Relaxed structures: R-3c InF3(01-12) on Fd-3m ZnGa2O4(111)

2 cells of InF3(01-12) on 2 of ZnGa2O4(111), with [01-1-1] along [1-10]; the film is strained by +2.4% and +0.3% in the plane and +0.4% along its normal. The learned potential PET-MAD placed the film on the substrate, for up to three pairs of terminations. DFT then relaxed up to 6 Å on each side of the interface, with the rest of the substrate held and the rest of the film rigid, and the same atoms of each slab alone.

The interface (60 F, 32 Ga, 20 In, 64 O and 16 Zn atoms), relaxed in r2SCAN+rVV10:
192
Lattice="-2.9424 5.0964 0 -8.8272 -5.0964 0 0 0 51.84" pbc="T T F"
Ga -5.886 3.393 6.752
Zn -5.973 -3.449 7.452
Zn -2.861 1.744 7.486
O -2.982 -0.127 7.596
O -7.248 2.604 7.613
O -4.54 2.577 7.604
O -10.18 -2.481 7.814
O -7.443 -2.467 7.771
O -8.798 -0.116 7.772
O -5.845 0.022 7.92
O -0.044 -0.025 7.904
Ga -7.383 -0.867 8.744
Ga -8.789 -3.37 8.763
Ga -10.254 -0.83 8.761
Ga -4.491 -0.826 8.948
Ga -5.906 1.618 8.948
Ga -4.317 4.302 8.976
O -2.935 -1.694 9.795
O -8.808 -1.688 9.901
O -7.503 -4.332 10.04
O -5.855 -1.556 10.077
O -7.217 0.804 10.079
O -4.504 0.796 10.055
O -1.366 0.766 10.079
O -2.961 3.531 10.081
Zn -5.932 -3.425 10.706
Zn -2.898 1.725 10.742
Ga -8.792 -5.076 11.283
Ga -5.921 -0.02 11.309
Zn -8.835 -1.703 11.83
Zn -2.934 -1.694 11.888
O -8.827 -3.553 12.559
O -10.433 -0.772 12.559
O -7.222 -0.772 12.559
O -4.548 -0.772 12.559
O -1.337 -0.772 12.559
O -5.885 1.544 12.559
O -5.885 -3.398 12.668
O -2.942 1.699 12.668
Ga -7.356 -4.247 13.705
Ga -5.885 -1.699 13.705
Ga -7.356 0.849 13.705
Ga -4.414 0.849 13.705
Ga -1.471 0.849 13.705
Ga -2.942 3.398 13.705
O -5.885 0 14.742
O 0 0 14.742
O -7.222 -2.626 14.851
O -4.548 -2.626 14.851
O -8.827 0.155 14.851
O -2.942 0.155 14.851
O -4.279 2.471 14.851
O -1.606 2.471 14.851
Zn -8.827 -1.699 15.507
Zn -2.942 -1.699 15.507
Ga -5.885 -3.398 16.107
Ga -2.942 1.699 16.107
Zn -5.885 0 16.708
Zn 0 0 16.708
O -7.222 -4.169 17.363
O -5.885 -1.854 17.363
O -7.49 0.927 17.363
O -4.279 0.927 17.363
O -1.605 0.927 17.363
O -2.942 3.243 17.363
O -8.827 -1.699 17.473
O -2.942 -1.699 17.473
Ga -7.356 -2.548 18.51
Ga -4.414 -2.548 18.51
Ga -8.827 0 18.51
Ga -2.942 0 18.51
Ga -4.414 2.548 18.51
Ga -1.471 2.548 18.51
O -5.885 -3.398 19.547
O -2.942 1.699 19.547
O -8.827 -3.243 19.656
O -10.164 -0.927 19.656
O -7.49 -0.927 19.656
O -4.279 -0.927 19.656
O -1.605 -0.927 19.656
O -5.885 1.854 19.656
Zn -5.894 -0.006 20.311
Zn -11.764 -0.001 20.387
Ga -8.861 -1.717 20.937
Ga -5.843 3.415 20.898
Zn -8.871 1.659 21.471
Zn -2.894 1.714 21.494
O -7.476 -2.485 22.147
O -2.946 -0.152 22.127
O -7.256 2.595 22.148
O -10.156 -2.474 22.212
O -8.814 -0.15 22.165
O -4.529 2.61 22.157
O -5.911 -0.007 22.338
O -2.946 5.04 22.337
Ga -4.344 -0.868 23.224
Ga -5.869 1.757 23.247
Ga -7.419 -0.906 23.256
Ga -8.838 -3.436 23.445
Ga -10.313 -0.868 23.49
Ga -4.372 4.239 23.477
O -5.918 3.374 24.301
O -8.763 -1.691 24.35
O -10.401 0.785 24.409
O -4.52 0.759 24.422
O -5.848 -1.536 24.531
O -1.357 0.749 24.457
O -7.19 0.797 24.607
Zn -8.855 1.676 24.641
Zn -2.874 1.712 24.621
O -2.948 3.532 24.592
Ga -5.801 0.01 25.462
F -6.22 -3.389 26.755
F -3.328 1.5 26.755
F -9.681 -2.16 27.139
F -5.666 0.606 27.247
F -8.678 -4.83 27.395
F -4.308 -1.841 27.485
In -2.737 3.329 27.777
In -7.957 -2.974 27.904
F -7.53 -0.889 28.015
In -3.326 -0.107 28.079
In -7.583 1.215 28.06
F -4.743 3.62 28.22
F -2.521 1.542 29.03
F -9.348 1.317 29.145
F -11.204 -0.962 29.739
F -8.774 -2.787 29.813
F -4.366 -0.371 29.838
F -6.635 1.65 29.828
F -8.27 -0.296 31.168
F -1.807 0.003 31.17
F -6.158 -2.376 31.32
F -3.97 2.25 31.257
In -8.189 -2.311 31.74
In -3.03 4.047 31.713
In -3.786 0.238 31.755
In -7.45 1.517 31.758
F -8.084 -4.314 32.315
F -10.187 -2.136 32.311
F -3.67 -1.766 32.315
F -5.774 0.412 32.311
F -7.7 -1.635 33.633
F -3.286 0.913 33.633
F -8.278 1.393 33.636
F -3.864 3.941 33.636
F -9.355 -3.566 34.945
F -4.942 -1.018 34.945
F -10.191 -0.644 34.965
F -5.777 1.904 34.965
In -8.511 -1.754 35.535
In -4.098 0.794 35.535
In -7.776 2.071 35.532
In -3.362 4.62 35.532
F -6.829 -2.856 36.11
F -2.416 -0.308 36.11
F -7.668 0.062 36.114
F -3.255 2.611 36.114
F -8.755 -4.903 37.432
F -4.342 -2.354 37.432
F -9.334 -1.875 37.435
F -4.92 0.673 37.435
F -8.94 0.811 38.744
F -4.527 3.359 38.744
F -6.833 -1.364 38.764
F -2.419 1.184 38.764
In -5.154 -2.474 39.334
In -8.832 -1.196 39.331
In -0.74 0.074 39.334
In -4.418 1.352 39.331
F -8.726 -3.198 39.913
F -10.815 -1.007 39.9
F -4.312 -0.65 39.913
F -6.401 1.541 39.9
F -8.19 -0.535 41.173
F -3.776 2.013 41.173
F -5.904 -2.591 41.296
F -1.491 -0.043 41.296
F -10.787 0.207 42.544
F -6.374 2.755 42.544
F -9.992 -2.529 42.624
F -5.578 0.019 42.624
In -9.056 -0.756 43.017
In -4.643 1.792 43.017
In -5.414 -2.027 43.261
In -1 0.521 43.261
F -7.47 -1.82 43.714
F -3.056 0.728 43.714
F -8.383 0.999 43.791
F -3.969 3.547 43.791
F -9.104 -4.013 44.98
F -4.69 -1.465 44.98

The strained slab of R-3c InF3(01-12) alone (60 F and 20 In atoms), relaxed in r2SCAN+rVV10:
80
Lattice="-2.9424 5.0964 0 -8.8272 -5.0964 0 0 0 32" pbc="T T F"
F -6.09 -3.422 6.843
F -3.135 1.683 6.844
F -9.586 -2.275 7.439
F -11.208 0.186 7.44
F -4.17 -1.846 7.592
F -5.459 0.809 7.594
In -7.748 -2.987 8.119
F -7.406 -0.902 8.135
In -3.553 0.046 8.149
In -2.683 3.334 8.121
F -4.66 4.08 8.139
In -7.407 1.219 8.15
F -9.155 1.315 9.296
F -2.755 1.604 9.295
F -8.684 -2.847 9.979
F -11.165 -0.881 9.98
F -4.314 -0.444 10.022
F -6.602 1.636 10.023
F -8.287 -0.301 11.366
F -1.798 0.049 11.375
F -6.175 -2.382 11.496
F -3.996 2.275 11.483
In -8.197 -2.307 11.935
In -3.796 0.242 11.928
In -7.456 1.524 11.929
In -3.048 4.061 11.936
F -8.092 -4.309 12.505
F -10.195 -2.131 12.502
F -3.678 -1.761 12.505
F -5.782 0.417 12.502
F -7.708 -1.629 13.824
F -3.294 0.919 13.824
F -8.286 1.398 13.827
F -3.872 3.947 13.827
F -9.364 -3.561 15.136
F -4.95 -1.012 15.136
F -10.199 -0.639 15.155
F -5.785 1.91 15.155
In -8.52 -1.749 15.726
In -4.106 0.799 15.726
In -7.784 2.077 15.723
In -3.371 4.625 15.723
F -6.838 -2.851 16.301
F -2.424 -0.302 16.301
F -7.676 0.068 16.305
F -3.263 2.616 16.305
F -8.764 -4.897 17.623
F -4.35 -2.349 17.623
F -9.342 -1.869 17.626
F -4.928 0.679 17.626
F -8.948 0.816 18.935
F -4.535 3.364 18.935
F -6.841 -1.358 18.955
F -2.428 1.19 18.955
In -5.162 -2.468 19.525
In -8.84 -1.191 19.522
In -0.748 0.08 19.525
In -4.426 1.357 19.522
F -8.734 -3.192 20.104
F -10.823 -1.001 20.09
F -4.321 -0.644 20.104
F -6.41 1.547 20.09
F -8.198 -0.529 21.364
F -3.784 2.019 21.364
F -5.912 -2.586 21.487
F -1.499 -0.037 21.487
F -10.795 0.213 22.735
F -6.382 2.761 22.735
F -10 -2.524 22.815
F -5.586 0.025 22.815
In -9.065 -0.75 23.207
In -4.651 1.798 23.207
In -5.422 -2.022 23.452
In -1.009 0.526 23.452
F -7.478 -1.814 23.905
F -3.064 0.734 23.905
F -8.391 1.005 23.982
F -3.977 3.553 23.982
F -9.112 -4.007 25.171
F -4.699 -1.459 25.171
